Relaxed structures: F-43m NbFeSb(110) on Pnma Sb2Se3(100)

2 cells of NbFeSb(110) on 1 of Sb2Se3(100), with [1-10] along [010]; the film is strained by −1.6% and −4.5% in the plane and +2.9% along its normal. The learned potential PET-MAD placed the film on the substrate, for up to three pairs of terminations. DFT then relaxed up to 6 Å on each side of the interface, with the rest of the substrate held and the rest of the film rigid, and the same atoms of each slab alone.

The interface (22 Fe, 22 Nb, 38 Sb and 24 Se atoms), relaxed in r2SCAN+rVV10:
106
Lattice="3.9915 0 0 0 11.6356 0 0 0 61.44" pbc="T T F"
Se 0.994 2.22 6.928
Se 2.988 5.281 7.745
Sb 2.986 0.526 7.8
Se 0.998 10.084 8.924
Sb 0.992 4.043 8.989
Sb 2.988 7.879 9.906
Se 2.992 1.492 10.178
Se 0.994 6.416 11.009
Sb 0.993 11.212 11.252
Se 2.994 9.385 12.077
Se 0.998 3.567 13.032
Sb 2.994 5.378 13.811
Se 2.994 0.633 14.023
Se 0.998 7.304 14.913
Sb 0.998 1.996 15.193
Sb 2.994 9.64 15.913
Se 2.994 4.331 16.193
Se 0.998 11.002 17.083
Sb 0.998 6.258 17.295
Se 2.994 8.068 18.074
Se 0.998 2.251 19.028
Sb 2.994 0.44 19.808
Se 2.994 5.184 20.02
Se 0.998 10.149 20.909
Sb 0.998 3.822 21.19
Sb 2.994 7.814 21.909
Se 2.994 1.487 22.189
Se 0.998 6.451 23.079
Sb 0.998 11.196 23.291
Se 2.994 9.385 24.07
Se 2.961 3.65 24.673
Sb 2.957 5.999 25.743
Se 0.958 0.745 26.53
Sb 2.955 2.454 26.981
Se 0.963 5.5 27.47
Sb 2.927 7.99 28.957
Se 2.923 0.62 30.197
Sb 0.927 2.453 30.449
Se 0.931 9.073 30.439
Se 2.938 5.877 30.454
Nb 2.922 1.291 32.729
Nb 2.923 7.137 32.694
Fe 0.926 8.561 32.729
Fe 0.925 2.719 32.871
Sb 2.921 4.223 32.933
Sb 2.922 10.092 32.924
Sb 0.926 7.208 34.911
Sb 0.925 1.364 34.974
Nb 0.925 4.273 35.025
Fe 2.921 5.71 34.983
Nb 0.926 10.074 35.019
Fe 2.921 11.504 35.036
Nb 2.921 1.352 37.131
Fe 0.925 2.786 37.129
Sb 2.921 4.295 37.148
Nb 2.921 7.167 37.111
Fe 0.925 8.586 37.114
Sb 2.921 10.101 37.155
Sb 0.925 1.379 39.285
Nb 0.925 4.253 39.283
Fe 2.92 5.691 39.284
Sb 0.925 7.197 39.285
Nb 0.925 10.071 39.283
Fe 2.92 11.509 39.284
Nb 2.921 1.345 41.433
Fe 0.924 2.783 41.434
Sb 2.921 4.288 41.435
Nb 2.921 7.162 41.433
Fe 0.924 8.6 41.434
Sb 2.921 10.106 41.435
Sb 0.925 1.379 43.585
Nb 0.925 4.253 43.584
Fe 2.92 5.691 43.585
Sb 0.925 7.197 43.585
Nb 0.925 10.071 43.584
Fe 2.92 11.509 43.585
Nb 2.921 1.345 45.734
Fe 0.924 2.783 45.735
Sb 2.921 4.288 45.735
Nb 2.921 7.162 45.734
Fe 0.924 8.6 45.735
Sb 2.921 10.106 45.735
Sb 0.925 1.379 47.885
Nb 0.925 4.253 47.884
Fe 2.92 5.691 47.885
Sb 0.925 7.197 47.885
Nb 0.925 10.071 47.884
Fe 2.92 11.509 47.885
Nb 2.922 1.353 50.005
Fe 0.924 2.794 49.996
Nb 2.922 7.171 50.005
Fe 0.924 8.612 49.996
Sb 2.919 4.3 50.063
Sb 2.919 10.117 50.063
Sb 0.924 1.385 52.119
Sb 0.924 7.203 52.119
Fe 2.919 5.73 52.184
Fe 2.919 11.547 52.184
Nb 0.924 4.274 52.252
Nb 0.924 10.092 52.252
Nb 2.918 1.408 54.241
Fe 0.925 2.779 54.157
Nb 2.918 7.226 54.241
Fe 0.925 8.597 54.157
Sb 2.917 4.366 54.52
Sb 2.917 10.184 54.52

The strained slab of F-43m NbFeSb(110) alone (22 Fe, 22 Nb and 22 Sb atoms), relaxed in r2SCAN+rVV10:
66
Lattice="3.9915 0 0 0 11.6356 0 0 0 35.84" pbc="T T F"
Sb 2.913 4.31 6.967
Sb 2.913 10.128 6.967
Nb 2.913 1.31 7.294
Fe 0.917 2.707 7.334
Nb 2.913 7.128 7.294
Fe 0.917 8.524 7.334
Nb 0.917 4.163 9.241
Nb 0.917 9.981 9.241
Fe 2.913 5.651 9.283
Fe 2.913 11.469 9.283
Sb 0.917 1.291 9.392
Sb 0.917 7.109 9.392
Sb 2.913 4.236 11.441
Sb 2.913 10.053 11.441
Nb 2.913 1.292 11.498
Fe 0.917 2.717 11.488
Nb 2.913 7.11 11.498
Fe 0.917 8.535 11.488
Sb 0.917 1.317 13.621
Nb 0.918 4.191 13.619
Fe 2.912 5.628 13.62
Sb 0.917 7.134 13.621
Nb 0.918 10.008 13.619
Fe 2.912 11.446 13.62
Nb 2.913 1.282 15.769
Fe 0.917 2.72 15.77
Sb 2.913 4.226 15.771
Nb 2.913 7.099 15.769
Fe 0.917 8.537 15.77
Sb 2.913 10.043 15.771
Sb 0.917 1.317 17.921
Nb 0.918 4.191 17.919
Fe 2.912 5.628 17.921
Sb 0.917 7.134 17.921
Nb 0.918 10.008 17.919
Fe 2.912 11.446 17.921
Nb 2.913 1.282 20.07
Fe 0.917 2.72 20.071
Sb 2.913 4.226 20.071
Nb 2.913 7.099 20.07
Fe 0.917 8.537 20.071
Sb 2.913 10.043 20.071
Sb 0.917 1.317 22.221
Nb 0.918 4.191 22.22
Fe 2.912 5.628 22.221
Sb 0.917 7.134 22.221
Nb 0.918 10.008 22.22
Fe 2.912 11.446 22.221
Nb 2.914 1.29 24.341
Fe 0.916 2.731 24.332
Nb 2.914 7.108 24.341
Fe 0.916 8.549 24.332
Sb 2.912 4.237 24.399
Sb 2.912 10.055 24.399
Sb 0.916 1.322 26.455
Fe 2.911 5.667 26.52
Sb 0.916 7.14 26.455
Fe 2.911 11.485 26.52
Nb 0.917 4.211 26.588
Nb 0.917 10.029 26.588
Fe 0.917 2.716 28.493
Fe 0.917 8.534 28.493
Nb 2.911 1.345 28.577
Nb 2.911 7.163 28.577
Sb 2.91 4.303 28.856
Sb 2.91 10.121 28.856
